Relaxed structures: In0.6875Ga0.3125As/In0.1875Al0.8125As0.6875Sb0.3125 on In0.9375Ga0.0625P(001)

Each layer is strained to the substrate's lattice, and an alloy is one quasirandom cell.

Bulk In0.1875Al0.8125As0.6875Sb0.3125, strained in its (001) plane (13 Al, 11 As, 3 In and 5 Sb atoms), relaxed in r2SCAN+rVV10:
32
Lattice="8.283 0 0 0 8.283 0 0 0 11.8521" pbc="T T T"
Al 0 4.251 0.842
In 0.101 8.175 0.776
Al 4.15 4.169 0.949
Al 4.02 8.257 0.897
As 2.063 4.164 2.291
As 6.228 4.176 2.302
As 2.128 8.274 2.419
Sb 6.155 8.274 2.399
Al 2.085 2.099 3.721
Al 2.099 6.194 3.736
Al 6.205 2.208 3.814
Al 6.195 6.095 3.827
As 0.034 2.17 5.103
As 0.025 6.119 5.079
As 4.112 2.082 5.204
As 4.126 6.201 5.175
Al 0.091 4.159 6.533
Al 4.047 4.171 6.552
Al 4.146 8.246 6.612
In 8.267 8.273 6.588
As 2.063 4.264 7.96
Sb 6.213 4.152 8.053
As 2.152 8.167 8.059
As 6.123 8.243 8.134
In 2.111 2.112 9.432
Al 6.171 1.975 9.533
Al 2.008 6.173 9.515
Al 6.282 6.274 9.636
As 0.04 6.106 11.024
Sb 8.231 2.16 11.106
Sb 4.103 6.198 11.134
Sb 4.189 2.08 11.229

A superlattice of the two layers (20 Al, 42 As, 6 Ga, 22 In and 6 Sb atoms), relaxed in r2SCAN:
96
Lattice="8.283 0 0 0 8.283 0 0 0 35.9269" pbc="T T T"
Ga 4.139 0.021 0.616
In 0.009 0.018 0.674
In 0.037 4.136 0.678
In 4.112 4.122 0.685
As 2.198 0.019 2.149
As 6.092 0.027 2.126
As 6.217 4.124 2.2
As 2.074 4.135 2.275
In 6.171 6.223 3.72
In 2.117 2.053 3.815
In 6.171 2.068 3.789
In 2.122 6.24 3.787
As 8.277 2.058 5.332
As 8.26 6.235 5.271
As 4.176 6.123 5.405
As 4.152 2.173 5.459
Ga 4.162 4.171 6.908
In 8.257 4.171 6.883
In 4.167 8.268 6.895
In 8.251 8.263 6.89
As 6.107 4.146 8.444
As 2.169 4.243 8.353
As 2.066 8.189 8.415
As 6.209 0.004 8.506
In 2.095 2.08 9.848
Ga 2.107 6.215 9.84
Ga 6.179 6.219 9.846
Ga 6.168 2.07 9.855
As 8.282 6.196 11.16
As 8.174 2.092 11.253
As 4.145 6.309 11.276
As 4.232 1.97 11.363
In 4.175 4.163 12.78
In 8.239 4.172 12.81
Ga 4.162 8.26 12.817
In 8.262 8.259 12.785
As 2.082 4.144 14.301
As 2.159 8.277 14.269
As 6.123 8.256 14.32
As 6.189 4.162 14.407
In 2.103 2.083 15.871
In 6.173 2.052 15.93
In 2.108 6.197 15.884
In 6.169 6.226 15.977
As 0.021 2.172 17.445
As 0.028 6.102 17.47
As 4.11 2.075 17.556
As 4.102 6.206 17.588
In 0.09 0.003 18.895
Al 4.04 0.009 18.896
Al 0.015 4.127 18.943
Al 4.125 4.129 18.945
As 6.198 4.121 20.333
As 2.086 4.127 20.359
As 2.171 0.007 20.462
Sb 6.124 0.016 20.464
Al 2.114 2.087 21.8
Al 6.189 6.075 21.834
Al 2.107 6.19 21.764
Al 6.18 2.206 21.899
As 0.021 6.116 23.1
As 0.036 2.163 23.151
As 4.133 6.197 23.214
As 4.113 2.076 23.303
Al 0.09 4.16 24.569
Al 4.049 4.179 24.612
In 8.265 8.262 24.634
Al 4.15 8.231 24.679
As 2.058 4.269 26.004
Sb 6.219 4.154 26.104
As 2.148 8.163 26.117
As 6.13 8.238 26.198
In 2.113 2.12 27.485
Al 6.174 1.978 27.592
Al 2.008 6.165 27.568
Al 6.287 6.268 27.695
As 0.045 6.095 29.079
Sb 8.234 2.172 29.168
Sb 4.103 6.186 29.185
Sb 4.19 2.092 29.291
In 0.114 8.169 30.665
Al 0 4.259 30.77
Al 4.012 8.251 30.787
Al 4.156 4.177 30.882
As 2.063 4.175 32.226
As 6.233 4.195 32.25
As 2.13 8.266 32.317
Sb 6.157 8.256 32.266
Al 2.08 2.089 33.622
Al 6.219 2.173 33.691
Al 2.1 6.208 33.675
Al 6.199 6.132 33.773
As 4.13 2.019 35.041
As 0.027 2.089 34.988
As 0.032 6.207 35.025
As 4.123 6.27 35.114
